Relaxed structures from a DFT study of interstitial H at the coherent twin boundary on (111) in GaAs (F-43m); a rotation twin

They can include metastable forms, forms that only their symmetry keeps from distorting, and reference structures, such as a clean host or a free molecule. Many lattices were held, and may come from another functional. Learned potentials proposed many of the starting structures, and made any amorphous part.

A periodic cell with the fault and a point defect at one site (120 As, 120 Ga and 1 H atoms, charge +1), relaxed in r2SCAN:
241
Lattice="12.0318 -6.9465 0 0 13.8931 0 0 0 32.7749" pbc="T T T"
As 11.714 -6.758 2.31
As 6.02 -3.473 2.44
As 9.993 -3.428 2.432
As 4.086 0.025 2.425
As 8.038 0.02 2.433
As 2.01 3.481 2.436
As 6.013 3.472 2.439
As 10.025 3.468 2.436
As 4.006 6.927 2.434
As 0.004 6.955 2.439
As 7.974 6.957 2.433
As 2.023 10.348 2.425
H 0.95 -0.516 2.815
Ga 8.017 -4.625 3.274
Ga 12.004 -4.509 3.289
Ga 6.077 -1.164 3.275
Ga 10.028 -1.126 3.272
Ga 4.011 2.337 3.291
Ga 8.015 2.322 3.272
Ga 12.017 2.309 3.291
Ga 2.001 5.796 3.273
Ga 5.995 5.779 3.271
Ga 9.916 5.754 3.292
Ga 4.048 9.218 3.275
Ga 2.454 -1.413 3.449
As 8.026 -4.631 5.723
As 6.034 -1.16 5.726
As 10.036 -1.159 5.721
As 0.004 2.316 5.727
As 4.031 2.322 5.731
As 8.03 2.315 5.722
As 2.013 5.786 5.722
As 6.025 5.786 5.722
As 10.031 5.79 5.729
As 0.007 9.246 5.732
As 4.023 9.253 5.726
As 2.032 -1.17 5.798
Ga 10.027 -5.785 6.555
Ga 4.06 -2.34 6.595
Ga 8.038 -2.318 6.557
Ga 10.027 1.15 6.559
Ga 2.026 1.186 6.552
Ga 6.033 1.154 6.558
Ga 0.01 4.636 6.558
Ga 4.021 4.64 6.558
Ga 8.024 4.625 6.559
Ga 12.022 4.603 6.553
Ga 2.02 8.096 6.559
Ga 6.029 8.097 6.557
As 10.034 -5.791 9.016
As 4.029 -2.324 9.045
As 8.033 -2.318 9.018
As 2.012 1.157 9.014
As 6.024 1.155 9.019
As 10.033 1.156 9.019
As 0.008 4.631 9.019
As 4.018 4.63 9.019
As 8.028 4.628 9.019
As 2.014 8.102 9.02
As 6.027 8.1 9.018
As 0.007 11.576 9.014
Ga 8.029 -4.633 9.841
Ga 2.013 -1.16 9.837
Ga 6.035 -1.157 9.849
Ga 10.035 -1.159 9.842
Ga 0.005 2.315 9.839
Ga 4.019 2.314 9.839
Ga 8.028 2.313 9.842
Ga 2.013 5.787 9.842
Ga 6.023 5.786 9.842
Ga 10.031 5.787 9.839
Ga 4.021 9.249 9.849
Ga 0.007 9.259 9.839
As 8.028 -4.632 12.289
As 2.011 -1.158 12.286
As 6.025 -1.158 12.295
As 10.033 -1.158 12.29
As 0.006 2.314 12.287
As 4.016 2.314 12.287
As 8.027 2.314 12.29
As 2.012 5.788 12.29
As 6.022 5.787 12.29
As 10.033 5.788 12.287
As 0.006 9.262 12.287
As 4.018 9.258 12.295
Ga 6.023 -3.475 13.109
Ga 10.033 -3.474 13.106
Ga 0.005 -0.001 13.106
Ga 4.016 -0.001 13.105
Ga 8.029 0 13.111
Ga 2.011 3.472 13.106
Ga 6.021 3.472 13.107
Ga 10.032 3.473 13.105
Ga 0.006 6.946 13.107
Ga 4.016 6.943 13.111
Ga 8.027 6.945 13.106
Ga 2.011 10.419 13.105
As 6.02 -3.474 15.56
As 10.03 -3.474 15.557
As 0.004 0 15.558
As 4.014 0 15.557
As 8.026 0 15.561
As 2.009 3.473 15.557
As 6.019 3.473 15.559
As 10.03 3.474 15.557
As 0.004 6.947 15.559
As 4.014 6.946 15.561
As 8.025 6.946 15.558
As 2.009 10.42 15.557
Ga 10.03 -5.789 16.374
Ga 4.014 -2.315 16.374
Ga 8.025 -2.316 16.375
Ga 2.008 1.158 16.375
Ga 6.018 1.158 16.375
Ga 10.03 1.159 16.376
Ga 0.003 4.631 16.374
Ga 4.013 4.63 16.376
Ga 8.024 4.631 16.374
Ga 2.008 8.105 16.375
Ga 6.02 8.104 16.375
Ga 0.003 11.578 16.374
As 10.028 -5.788 18.828
As 4.012 -2.314 18.828
As 8.024 -2.314 18.828
As 2.007 1.159 18.828
As 6.017 1.159 18.828
As 10.029 1.159 18.829
As 0.002 4.632 18.828
As 4.012 4.632 18.829
As 8.023 4.632 18.828
As 2.007 8.106 18.828
As 6.018 8.105 18.829
As 0.002 11.579 18.828
Ga 8.022 -4.63 19.643
Ga 2.006 -1.156 19.642
Ga 6.017 -1.156 19.641
Ga 10.028 -1.156 19.643
Ga 0.001 2.316 19.643
Ga 4.012 2.317 19.643
Ga 8.022 2.317 19.642
Ga 2.006 5.79 19.642
Ga 6.017 5.79 19.642
Ga 10.028 5.79 19.643
Ga 0.001 9.264 19.643
Ga 4.012 9.263 19.642
As 8.02 -4.628 22.097
As 2.004 -1.154 22.097
As 6.015 -1.153 22.095
As 10.026 -1.154 22.097
As -0.001 2.319 22.097
As 4.01 2.319 22.097
As 8.02 2.319 22.097
As 2.004 5.792 22.097
As 6.015 5.792 22.096
As 10.026 5.792 22.097
As -0.001 9.265 22.097
As 4.008 9.265 22.096
Ga 12.03 -6.943 22.916
Ga 6.012 -3.469 22.911
Ga 10.025 -3.47 22.916
Ga 4.009 0.003 22.915
Ga 8.02 0.003 22.916
Ga 12.03 0.003 22.916
Ga 2.004 3.477 22.916
Ga 6.015 3.477 22.916
Ga 10.025 3.476 22.916
Ga 4.009 6.949 22.916
Ga 8.02 6.949 22.916
Ga 2.003 10.423 22.916
As 12.028 -6.942 25.387
As 6.008 -3.467 25.381
As 10.023 -3.468 25.386
As 4.007 0.005 25.386
As 8.019 0.005 25.387
As 12.029 0.004 25.387
As 2.002 3.479 25.387
As 6.013 3.478 25.387
As 10.022 3.477 25.387
As 4.008 6.95 25.387
As 8.018 6.951 25.387
As 2.001 10.424 25.387
Ga 8.013 -4.623 26.191
Ga 12.029 -4.625 26.201
Ga 2.002 -1.153 26.2
Ga 6.013 -1.152 26.198
Ga 10.024 -1.153 26.202
Ga 4.007 2.321 26.2
Ga 8.017 2.32 26.202
Ga 12.028 2.32 26.2
Ga 2.002 5.795 26.202
Ga 6.013 5.793 26.202
Ga 10.023 5.792 26.201
Ga 4.006 9.266 26.199
As 8.004 -4.618 28.645
As 12.026 -4.623 28.659
As 2.001 -1.152 28.659
As 10.022 -1.151 28.66
As 6.012 -1.149 28.656
As 4.006 2.323 28.658
As 8.015 2.321 28.66
As 12.026 2.319 28.658
As 2.001 5.796 28.661
As 6.01 5.794 28.66
As 10.02 5.794 28.659
As 4.004 9.266 28.657
Ga 10.007 -5.774 29.442
Ga 4.009 -2.311 29.46
Ga 8.015 -2.307 29.469
Ga 12.028 -2.307 29.472
Ga 2.003 1.164 29.465
Ga 6.01 1.165 29.472
Ga 10.021 1.164 29.472
Ga 4.005 4.637 29.472
Ga 8.015 4.636 29.472
Ga 12.028 4.634 29.466
Ga 2 8.111 29.472
Ga 6.009 8.11 29.469
As 9.984 -5.761 31.899
As 4.02 -2.318 31.924
As 8.013 -2.304 31.93
As 12.028 -2.304 31.934
As 2.007 1.171 31.932
As 6.008 1.166 31.935
As 10.02 1.164 31.934
As 4.005 4.638 31.934
As 8.012 4.633 31.934
As 12.024 4.628 31.932
As 1.997 8.112 31.935
As 6.005 8.11 31.931
Ga 11.999 -6.924 32.634
Ga 10.02 -3.452 32.745
Ga 4.008 -0.011 32.728
Ga 8.015 0.008 32.749
Ga 8.003 6.947 32.746
Ga 4.004 6.953 32.75
Ga 2.016 10.433 32.728
Ga 6.022 -3.474 32.755
Ga 12.025 0.01 32.755
Ga 1.999 3.488 32.751
Ga 6.006 3.479 32.755
Ga 10.014 3.476 32.751

A periodic cell with the fault and a point defect at one site (120 As, 120 Ga and 1 H atoms, charge +1), relaxed in r2SCAN:
241
Lattice="12.0318 -6.9465 0 0 13.8931 0 0 0 32.7749" pbc="T T T"
As 6.017 -3.468 2.437
As 10.028 -3.473 2.437
As 4.011 -0.066 2.388
As 8.038 -0.007 2.427
As 1.946 3.51 2.388
As 6.073 3.509 2.387
As 10.025 3.474 2.438
As 0.004 6.948 2.437
As 8.019 6.948 2.438
As 12.017 6.94 2.427
As 4.012 6.968 2.426
As 2.004 10.424 2.438
Ga 4.009 2.317 2.704
Ga 12.014 -4.656 3.262
Ga 8.021 -4.629 3.261
Ga 6.05 -1.157 3.262
Ga 10.04 -1.163 3.267
Ga 8.039 2.291 3.261
Ga 2.022 5.822 3.262
Ga 6.002 5.82 3.261
Ga 10.016 5.785 3.268
Ga 0 9.264 3.261
Ga 4.011 9.28 3.267
Ga 1.973 12.736 3.261
H 4.025 2.315 4.566
As 8.022 -4.628 5.714
As 12.024 -4.623 5.717
As 6.015 -1.164 5.717
As 10.027 -1.156 5.72
As 8.029 2.324 5.717
As 1.997 5.796 5.717
As 6.025 5.795 5.716
As 10.027 5.791 5.72
As 0 9.265 5.714
As 4.011 9.265 5.72
As 2.006 12.728 5.716
As 4.013 2.319 6.099
Ga 10.035 1.159 6.55
Ga 12.027 4.628 6.55
Ga 6.019 8.115 6.55
Ga 8.027 -2.319 6.55
Ga 12.028 -2.31 6.56
Ga 1.918 1.109 6.615
Ga 6.106 1.109 6.618
Ga 8.027 4.636 6.56
Ga 4.012 4.738 6.617
Ga 2.003 8.115 6.55
Ga 10.02 8.105 6.55
Ga 4.011 11.575 6.56
As 10.025 -5.787 9.015
As 4.011 -2.312 9.022
As 8.023 -2.315 9.015
As 10.029 1.16 9.015
As 0.001 4.633 9.022
As 8.02 4.633 9.023
As 2.005 8.11 9.015
As 6.017 8.109 9.015
As -0.001 11.579 9.015
As 6.034 1.15 9.067
As 1.989 1.151 9.064
As 4.01 4.654 9.065
Ga 8.021 -4.629 9.841
Ga 10.025 -1.154 9.841
Ga 10.028 5.792 9.842
Ga 0 9.265 9.841
Ga 4.011 9.263 9.841
Ga 12.015 -4.624 9.86
Ga 6.02 -1.173 9.861
Ga 4.011 2.318 9.856
Ga 8.039 2.323 9.861
Ga 1.992 5.804 9.86
Ga 6.028 5.804 9.861
Ga 2.001 12.721 9.86
As 8.022 -4.629 12.29
As 12.027 -4.627 12.303
As 6.018 -1.161 12.304
As 10.027 -1.155 12.291
As 4.011 2.318 12.301
As 8.028 2.32 12.305
As 2.002 5.795 12.304
As 6.021 5.795 12.304
As 10.028 5.791 12.291
As 0.001 9.264 12.29
As 4.011 9.264 12.29
As 2.005 12.732 12.304
Ga 12.03 -6.945 13.114
Ga 10.022 -3.468 13.116
Ga 4.011 -0.001 13.115
Ga 8.024 0.001 13.114
Ga 12.027 0.005 13.115
Ga 2.002 3.478 13.115
Ga 6.019 3.478 13.115
Ga 10.032 3.479 13.116
Ga 4.011 6.951 13.114
Ga 8.027 6.952 13.116
Ga 2.006 10.416 13.116
Ga 6.016 10.416 13.115
As 6.017 -3.473 15.565
As 10.025 -3.47 15.565
As 0.001 0.002 15.564
As 4.012 0.002 15.565
As 8.023 0.003 15.565
As 2.006 3.476 15.565
As 6.017 3.476 15.564
As 10.03 3.477 15.566
As 4.012 6.949 15.564
As -0.001 6.95 15.565
As 8.024 6.95 15.565
As 2.006 10.42 15.565
Ga 10.028 -5.786 16.382
Ga 4.012 -2.315 16.379
Ga 8.02 -2.313 16.381
Ga 2.005 1.16 16.38
Ga 6.017 1.16 16.38
Ga 10.027 1.161 16.382
Ga -0.001 4.634 16.379
Ga 4.012 4.634 16.38
Ga 8.023 4.634 16.38
Ga 2.006 8.105 16.382
Ga 6.017 8.106 16.382
Ga 0.002 11.58 16.382
As 10.029 -5.786 18.833
As 4.012 -2.313 18.831
As 8.023 -2.313 18.833
As 2.007 1.16 18.832
As 6.018 1.16 18.833
As 10.028 1.161 18.833
As 0.002 4.634 18.831
As 4.012 4.634 18.832
As 8.023 4.634 18.832
As 2.007 8.106 18.833
As 6.018 8.106 18.833
As 0.003 11.58 18.833
Ga 8.023 -4.628 19.646
Ga 2.007 -1.155 19.646
Ga 6.017 -1.156 19.647
Ga 10.028 -1.155 19.646
Ga 0.002 2.318 19.646
Ga 4.012 2.318 19.647
Ga 8.022 2.319 19.647
Ga 2.006 5.791 19.646
Ga 6.018 5.79 19.647
Ga 10.028 5.791 19.646
Ga 0.002 9.264 19.647
Ga 4.013 9.264 19.646
As 8.023 -4.629 22.099
As 2.008 -1.156 22.099
As 6.018 -1.156 22.099
As 10.029 -1.156 22.099
As 0.002 2.318 22.099
As 4.013 2.318 22.099
As 8.023 2.318 22.099
As 2.007 5.791 22.099
As 6.019 5.79 22.099
As 10.029 5.791 22.099
As 0.002 9.264 22.099
As 4.013 9.264 22.099
Ga 6.018 -3.472 22.917
Ga 10.028 -3.471 22.917
Ga 0.003 0.002 22.915
Ga 4.013 0.002 22.918
Ga 8.022 0.002 22.916
Ga 2.007 3.475 22.918
Ga 6.018 3.475 22.918
Ga 10.028 3.475 22.917
Ga 0.001 6.949 22.917
Ga 4.012 6.948 22.916
Ga 8.023 6.948 22.917
Ga 2.007 10.421 22.917
As 6.019 -3.473 25.387
As 10.028 -3.471 25.386
As 0.004 0.003 25.383
As 4.013 0.001 25.387
As 8.022 0.002 25.384
As 2.008 3.475 25.387
As 6.019 3.475 25.388
As 10.03 3.475 25.387
As 0.002 6.949 25.387
As 4.013 6.946 25.384
As 8.025 6.948 25.387
As 2.008 10.42 25.387
Ga 8.024 -4.629 26.201
Ga 2.008 -1.157 26.199
Ga 6.019 -1.157 26.199
Ga 10.027 -1.154 26.197
Ga 0.002 2.317 26.199
Ga 4.014 2.317 26.2
Ga 8.025 2.317 26.199
Ga 2.008 5.792 26.199
Ga 6.02 5.792 26.199
Ga 10.033 5.792 26.197
Ga 0.003 9.264 26.201
Ga 4.014 9.261 26.197
As 8.023 -4.629 28.658
As 2.006 -1.158 28.655
As 6.019 -1.159 28.655
As 10.022 -1.153 28.653
As -0.001 2.318 28.655
As 4.013 2.317 28.656
As 8.026 2.318 28.655
As 2.006 5.792 28.655
As 6.02 5.793 28.655
As 10.035 5.794 28.653
As 0.002 9.264 28.658
As 4.012 9.257 28.652
Ga 10.028 -5.786 29.47
Ga 8.023 -2.315 29.47
Ga 12.028 -2.31 29.454
Ga 2.005 1.159 29.46
Ga 6.02 1.158 29.46
Ga 10.03 1.161 29.471
Ga 4.013 4.635 29.46
Ga 8.03 4.637 29.454
Ga 2.006 8.107 29.47
Ga 6.02 8.107 29.47
Ga 0.003 11.578 29.471
Ga 4.013 11.572 29.454
As 10.026 -5.786 31.932
As 8.023 -2.316 31.932
As 12.012 -2.302 31.911
As 2.001 1.157 31.921
As 6.023 1.157 31.921
As 10.03 1.161 31.932
As 4.012 4.64 31.921
As 8.043 4.645 31.912
As 2.004 8.108 31.932
As 6.019 8.108 31.932
As 0.001 11.577 31.932
As 4.012 11.556 31.911
Ga 4.012 -0.024 32.689
Ga 8.028 -0.001 32.74
Ga 1.984 3.489 32.689
Ga 6.04 3.489 32.689
Ga 12.028 6.946 32.74
Ga 4.012 6.956 32.74
Ga 6.021 -3.471 32.751
Ga 10.026 -3.474 32.751
Ga 10.03 3.473 32.752
Ga 0.003 6.952 32.751
Ga 8.021 6.952 32.751
Ga 2.003 10.422 32.751

A periodic cell with the fault and a point defect at one site (120 As, 120 Ga and 1 H atoms, charge +1), relaxed in r2SCAN:
241
Lattice="12.0318 -6.9465 0 0 13.8931 0 0 0 32.7749" pbc="T T T"
As 10.042 -3.487 2.444
As 4.021 -0.011 2.428
As 8.031 -0.012 2.435
As 2.013 3.465 2.434
As 6.032 3.467 2.424
As 10.034 3.466 2.432
As 0.004 6.936 2.429
As 4.016 6.936 2.431
As 8.028 6.941 2.43
As 2.014 10.401 2.424
As 6.026 10.409 2.435
As 0.006 13.883 2.433
Ga 6.026 -1.168 3.245
Ga 4.027 2.31 3.22
Ga 8.032 2.305 3.244
Ga 2.009 5.783 3.243
Ga 6.024 5.782 3.24
Ga 10.03 5.782 3.243
Ga 0.006 9.251 3.24
Ga 4.021 9.251 3.244
Ga 2.014 12.717 3.22
Ga 10.036 -1.17 3.251
Ga 0.018 2.3 3.258
Ga 8.032 9.253 3.251
As 8.038 -4.638 5.711
As 6.026 -1.167 5.705
As 10.037 -1.174 5.711
As 0.03 2.295 5.736
As 4.058 2.324 5.684
As 8.041 2.308 5.703
As 2.003 5.786 5.703
As 6.029 5.784 5.699
As 10.025 5.786 5.703
As 0.008 9.248 5.699
As 4.023 9.243 5.703
As 2.018 12.684 5.683
Ga 2.083 1.11 6.406
Ga 8.029 -2.323 6.534
Ga 6.043 1.149 6.518
Ga 10.039 1.144 6.53
Ga 0.011 4.621 6.54
Ga 4.015 4.643 6.505
Ga 8.025 4.622 6.531
Ga 12.021 4.616 6.505
Ga 2.012 8.1 6.531
Ga 6.031 8.097 6.53
Ga 10.039 8.095 6.54
Ga 4.029 11.554 6.518
As 1.906 1.213 8.935
As 10.014 -5.781 9.014
As 8 -2.305 9.005
As 12.017 -2.31 9.015
As 10.009 1.15 9.001
As 6.01 1.166 8.993
As 8.005 4.636 9.002
As 11.952 4.598 8.976
As 3.997 4.714 8.976
As 1.992 8.114 9.002
As 6.012 8.12 9.001
As 4 11.576 8.992
Ga 8.005 -4.614 9.839
Ga 10.002 -1.156 9.84
Ga 5.997 -1.148 9.843
Ga 8.019 2.325 9.835
Ga 12.008 2.292 9.839
Ga 4.122 2.466 9.85
Ga 1.974 5.811 9.848
Ga 6.023 5.818 9.839
Ga 9.991 5.802 9.848
Ga 4 9.257 9.835
Ga 1.93 12.56 9.85
Ga 11.94 -4.579 9.938
H 2.969 0.601 9.876
As 8.009 -4.623 12.289
As 6.008 -1.153 12.287
As 10.013 -1.15 12.29
As 3.996 2.333 12.288
As 8.009 2.321 12.284
As 12.016 2.321 12.287
As 1.994 5.806 12.293
As 6.004 5.8 12.287
As 10.006 5.791 12.293
As 4 9.271 12.285
As 1.983 12.739 12.287
As 12.017 -4.621 12.352
Ga 9.995 -3.455 13.132
Ga 4.005 0.003 13.096
Ga 8.01 0.01 13.112
Ga 12.015 0.008 13.116
Ga 1.999 3.501 13.125
Ga 6.014 3.488 13.113
Ga 10.012 3.475 13.113
Ga 12.004 6.939 13.124
Ga 4.002 6.959 13.113
Ga 8.006 6.957 13.116
Ga 1.991 10.415 13.113
Ga 6.004 10.424 13.112
As 3.996 0.009 15.549
As 6.005 -3.465 15.561
As 10.011 -3.464 15.576
As 8.009 0.007 15.562
As 12.02 0.008 15.564
As 1.998 3.483 15.57
As 6.005 3.481 15.561
As 10.015 3.479 15.562
As 12.02 6.949 15.569
As 4.001 6.955 15.562
As 8.009 6.954 15.564
As 1.993 10.427 15.562
Ga 4 -2.308 16.377
Ga 8.005 -2.306 16.389
Ga 12.02 -2.306 16.386
Ga 1.994 1.165 16.382
Ga 6.003 1.164 16.377
Ga 10.014 1.164 16.385
Ga 4.003 4.642 16.387
Ga 8.011 4.638 16.383
Ga 12.019 4.633 16.386
Ga 1.994 8.11 16.383
Ga 6.004 8.113 16.385
Ga 10.013 8.11 16.386
As 10.018 -5.784 18.836
As 4.002 -2.308 18.829
As 8.011 -2.309 18.838
As 12.024 -2.31 18.836
As 1.998 1.163 18.832
As 6.005 1.162 18.829
As 10.017 1.163 18.834
As 4.004 4.637 18.836
As 8.013 4.636 18.833
As 12.023 4.635 18.836
As 1.997 8.11 18.833
As 6.008 8.11 18.834
Ga 8.011 2.32 19.65
Ga 8.013 -4.626 19.653
Ga 12.024 -4.627 19.652
Ga 1.997 -1.153 19.651
Ga 6.006 -1.152 19.652
Ga 10.018 -1.153 19.653
Ga 4.003 2.321 19.651
Ga 12.023 2.319 19.653
Ga 1.998 5.795 19.652
Ga 6.009 5.794 19.653
Ga 10.018 5.793 19.653
Ga 4.003 9.269 19.65
As 8.016 -4.629 22.103
As 12.026 -4.629 22.102
As 2 -1.156 22.102
As 6.009 -1.155 22.102
As 10.021 -1.156 22.103
As 4.005 2.317 22.102
As 8.014 2.317 22.101
As 12.026 2.317 22.103
As 2 5.791 22.103
As 6.011 5.791 22.103
As 10.021 5.79 22.103
As 4.005 9.265 22.101
Ga 10.021 -3.472 22.925
Ga 4.005 0.001 22.926
Ga 8.015 0.001 22.924
Ga 12.026 0.001 22.926
Ga 2 3.474 22.924
Ga 6.01 3.475 22.925
Ga 10.02 3.474 22.924
Ga 4.005 6.948 22.924
Ga 8.016 6.948 22.926
Ga 12.027 6.947 22.925
Ga 2 10.421 22.925
Ga 6.01 10.421 22.925
As 10.025 -3.475 25.392
As 4.009 -0.002 25.393
As 8.019 -0.002 25.392
As 12.03 -0.002 25.393
As 2.004 3.471 25.391
As 6.014 3.471 25.392
As 10.024 3.471 25.391
As 4.008 6.945 25.391
As 8.019 6.945 25.393
As 12.03 6.945 25.391
As 2.003 10.418 25.392
As 6.014 10.418 25.392
Ga 6.015 -1.161 26.21
Ga 10.025 -1.16 26.21
Ga -0.001 2.313 26.208
Ga 4.01 2.313 26.209
Ga 8.02 2.313 26.209
Ga 12.03 2.314 26.209
Ga 2.004 5.786 26.208
Ga 6.014 5.787 26.209
Ga 10.026 5.787 26.208
Ga 4.009 9.26 26.208
Ga 8.02 9.26 26.209
Ga 2.004 12.733 26.209
As 6.019 -1.165 28.664
As 10.027 -1.164 28.664
As 0.002 2.309 28.663
As 4.012 2.309 28.663
As 8.023 2.31 28.662
As 2.006 5.781 28.662
As 6.017 5.783 28.663
As 10.029 5.783 28.662
As 0.001 9.256 28.663
As 4.012 9.255 28.662
As 8.022 9.256 28.664
As 2.007 12.729 28.664
Ga 8.025 -2.323 29.48
Ga 2.007 1.151 29.476
Ga 6.019 1.151 29.476
Ga 10.028 1.152 29.476
Ga 0.002 4.624 29.476
Ga 4.012 4.624 29.476
Ga 8.024 4.625 29.474
Ga 2.007 8.097 29.474
Ga 6.017 8.098 29.476
Ga 10.029 8.098 29.476
Ga 0.002 11.572 29.476
Ga 4.014 11.57 29.475
As 8.029 -2.326 31.94
As 2.01 1.149 31.934
As 6.023 1.148 31.934
As 10.03 1.15 31.934
As 0.004 4.622 31.935
As 4.015 4.622 31.934
As 8.028 4.625 31.931
As 2.009 8.093 31.931
As 6.019 8.096 31.935
As 10.031 8.096 31.934
As 0.005 11.569 31.935
As 4.017 11.568 31.933
Ga 4.017 -0.009 32.742
Ga 8.028 -0.01 32.75
Ga 2.01 3.464 32.747
Ga 6.024 3.465 32.74
Ga 10.032 3.466 32.747
Ga 0.004 6.938 32.745
Ga 4.015 6.937 32.746
Ga 8.026 6.94 32.745
Ga 2.012 10.408 32.74
Ga 6.023 10.411 32.749
Ga 0.005 13.886 32.746
Ga 10.036 -3.485 32.755
